Relaxed structures: Pm-3m TbZn(100) on Pnma TiSi(210)

4 cells of TbZn(100) on 1 of TiSi(210), with [011] along [001]; the film is strained by −0.5% and −2.9% in the plane and +1.7% along its normal. The learned potential PET-MAD placed the film on the substrate, for up to three pairs of terminations. DFT then relaxed up to 6 Å on each side of the interface, with the rest of the substrate held and the rest of the film rigid, and the same atoms of each slab alone.

The interface (20 Si, 16 Tb, 20 Ti and 16 Zn atoms), relaxed in r2SCAN+rVV10:
72
Lattice="4.9881 0 0 0 9.7399 0 0 0 40.32" pbc="T T F"
Si 0.737 1.668 7.43
Si 1.755 6.538 7.43
Ti 1.88 4.033 7.869
Ti 0.613 8.901 7.868
Si 4.323 3.433 8.143
Si 3.159 8.303 8.142
Ti 3.141 1.139 8.286
Ti 4.34 6.01 8.289
Si 0.66 4.338 10.013
Si 1.832 9.208 10.011
Ti 0.654 1.777 10.099
Ti 1.839 6.647 10.098
Ti 3.108 3.752 10.609
Ti 4.372 8.623 10.61
Si 3.243 1.203 10.789
Si 4.238 6.073 10.789
Si 1.772 2.121 12.404
Si 0.722 6.991 12.404
Ti 0.639 4.425 12.55
Ti 1.855 9.295 12.55
Ti 4.349 1.549 13.042
Ti 3.133 6.419 13.042
Si 3.214 3.856 13.186
Si 4.268 8.726 13.186
Si 1.769 4.801 14.83
Si 0.726 9.671 14.829
Ti 1.881 2.243 14.969
Ti 0.614 7.113 14.969
Ti 4.355 4.233 15.475
Ti 3.128 9.103 15.474
Si 4.303 1.667 15.592
Si 3.18 6.537 15.593
Si 0.748 2.62 17.305
Si 1.748 7.49 17.304
Ti 0.623 0.074 17.398
Ti 1.873 4.944 17.399
Ti 3.186 2.043 17.78
Ti 4.298 6.913 17.782
Si 4.327 4.363 18.052
Si 3.157 9.233 18.052
Tb 1.131 2.643 20.17
Tb 1.378 7.51 20.17
Tb 3.749 0.197 20.654
Tb 3.746 5.067 20.657
Zn 1.26 0.227 22.218
Zn 1.247 5.097 22.219
Zn 3.696 2.623 22.263
Zn 3.808 7.493 22.262
Tb 1.236 2.638 23.937
Tb 1.278 7.508 23.936
Tb 3.758 0.207 24.113
Tb 3.742 5.078 24.114
Zn 1.256 0.203 25.803
Zn 3.75 2.638 25.803
Zn 1.256 5.073 25.803
Zn 3.75 7.508 25.803
Tb 3.75 0.203 27.606
Tb 1.256 2.638 27.606
Tb 3.75 5.073 27.606
Tb 1.256 7.508 27.606
Zn 1.26 0.204 29.41
Zn 3.754 2.639 29.41
Zn 1.26 5.074 29.41
Zn 3.754 7.509 29.41
Tb 3.75 0.198 31.226
Tb 1.256 2.633 31.226
Tb 3.75 5.068 31.226
Tb 1.256 7.503 31.226
Zn 1.258 0.199 32.897
Zn 3.752 2.634 32.897
Zn 1.258 5.069 32.897
Zn 3.752 7.504 32.897

The strained slab of Pm-3m TbZn(100) alone (16 Tb and 16 Zn atoms), relaxed in r2SCAN+rVV10:
32
Lattice="4.9881 0 0 0 9.7399 0 0 0 25.6" pbc="T T F"
Tb 3.753 0.186 6.666
Tb 1.259 2.621 6.666
Tb 3.753 5.055 6.666
Tb 1.259 7.491 6.666
Zn 1.259 0.186 8.314
Zn 3.753 2.621 8.315
Zn 1.258 5.056 8.315
Zn 3.753 7.491 8.314
Tb 3.753 0.186 10.154
Tb 1.259 2.621 10.154
Tb 3.753 5.056 10.154
Tb 1.259 7.491 10.154
Zn 1.259 0.186 11.927
Zn 3.753 2.621 11.927
Zn 1.259 5.056 11.927
Zn 3.753 7.491 11.927
Tb 3.753 0.186 13.731
Tb 1.259 2.621 13.731
Tb 3.753 5.056 13.731
Tb 1.259 7.491 13.731
Zn 1.262 0.187 15.535
Zn 3.756 2.622 15.535
Zn 1.262 5.057 15.535
Zn 3.756 7.492 15.535
Tb 3.752 0.181 17.351
Tb 1.258 2.616 17.351
Tb 3.752 5.051 17.351
Tb 1.258 7.486 17.351
Zn 1.26 0.182 19.022
Zn 3.754 2.617 19.022
Zn 1.26 5.052 19.022
Zn 3.754 7.487 19.022

The interface (20 Si, 16 Tb, 20 Ti and 16 Zn atoms), relaxed in r2SCAN+rVV10:
72
Lattice="4.9881 0 0 0 9.7399 0 0 0 38.4" pbc="T T F"
Si 0.737 1.668 6.943
Si 1.755 6.538 6.943
Ti 1.88 4.033 7.383
Ti 0.613 8.901 7.381
Si 4.323 3.433 7.656
Si 3.159 8.303 7.655
Ti 3.141 1.139 7.8
Ti 4.34 6.01 7.802
Si 0.66 4.338 9.526
Si 1.832 9.208 9.524
Ti 0.654 1.777 9.612
Ti 1.839 6.647 9.612
Ti 3.108 3.752 10.122
Ti 4.372 8.623 10.123
Si 3.243 1.203 10.302
Si 4.238 6.073 10.302
Si 1.772 2.121 11.917
Si 0.722 6.991 11.917
Ti 0.639 4.425 12.063
Ti 1.855 9.295 12.063
Ti 4.349 1.549 12.555
Ti 3.133 6.419 12.555
Si 3.214 3.851 12.724
Si 4.266 8.727 12.698
Si 0.752 9.677 14.307
Si 1.751 4.794 14.353
Ti 1.875 2.25 14.528
Ti 0.622 7.107 14.459
Ti 3.169 9.114 15.018
Si 4.327 1.67 15.11
Ti 4.336 4.229 15.055
Si 3.205 6.524 15.083
Si 1.827 7.514 16.684
Ti 0.726 0.021 16.799
Ti 1.786 4.966 16.896
Si 0.638 2.62 16.958
Ti 3.073 2.006 17.248
Ti 4.373 6.937 17.273
Si 3.31 9.268 17.724
Si 4.135 4.376 17.753
Zn 4.915 1.099 19.015
Zn 1.972 7.692 19.038
Zn 2.144 3.492 19.194
Zn 0.41 5.656 19.357
Tb 2.349 0.753 20.576
Tb 4.679 8.255 20.623
Tb 4.798 3.242 20.87
Tb 2.641 5.737 21.001
Zn 4.979 0.796 22.602
Zn 2.281 3.204 22.599
Zn 0.138 5.759 22.551
Zn 2.207 8.192 22.578
Tb 2.394 0.827 24.395
Tb 4.888 3.262 24.395
Tb 2.394 5.697 24.395
Tb 4.888 8.132 24.395
Zn 4.888 0.827 26.198
Zn 2.394 3.262 26.198
Zn 4.888 5.697 26.198
Zn 2.394 8.132 26.198
Tb 2.394 0.825 27.989
Tb 4.889 3.26 27.989
Tb 2.394 5.695 27.989
Tb 4.889 8.13 27.989
Zn 4.888 0.826 29.855
Zn 2.394 3.26 29.855
Zn 4.888 5.696 29.855
Zn 2.394 8.13 29.855
Tb 2.394 0.82 31.539
Tb 4.888 3.255 31.539
Tb 2.394 5.69 31.539
Tb 4.888 8.125 31.539

The strained slab of Pm-3m TbZn(100) alone (16 Tb and 16 Zn atoms), relaxed in r2SCAN+rVV10:
32
Lattice="4.9881 0 0 0 9.7399 0 0 0 25.6" pbc="T T F"
Zn 4.884 0.809 6.53
Zn 2.41 3.235 6.532
Zn 4.892 5.669 6.528
Zn 2.41 8.109 6.526
Tb 2.399 0.802 8.236
Tb 4.897 3.239 8.239
Tb 2.401 5.674 8.235
Tb 4.897 8.107 8.231
Zn 4.893 0.803 10.077
Zn 2.405 3.239 10.077
Zn 4.895 5.676 10.076
Zn 2.405 8.109 10.076
Tb 2.402 0.804 11.876
Tb 4.896 3.239 11.876
Tb 2.402 5.674 11.876
Tb 4.896 8.109 11.876
Zn 4.896 0.804 13.68
Zn 2.402 3.239 13.68
Zn 4.896 5.674 13.68
Zn 2.402 8.109 13.68
Tb 2.403 0.802 15.47
Tb 4.897 3.237 15.47
Tb 2.403 5.672 15.47
Tb 4.897 8.107 15.47
Zn 4.897 0.803 17.337
Zn 2.403 3.237 17.337
Zn 4.897 5.673 17.337
Zn 2.403 8.107 17.337
Tb 2.402 0.797 19.02
Tb 4.897 3.232 19.02
Tb 2.402 5.667 19.02
Tb 4.897 8.102 19.02
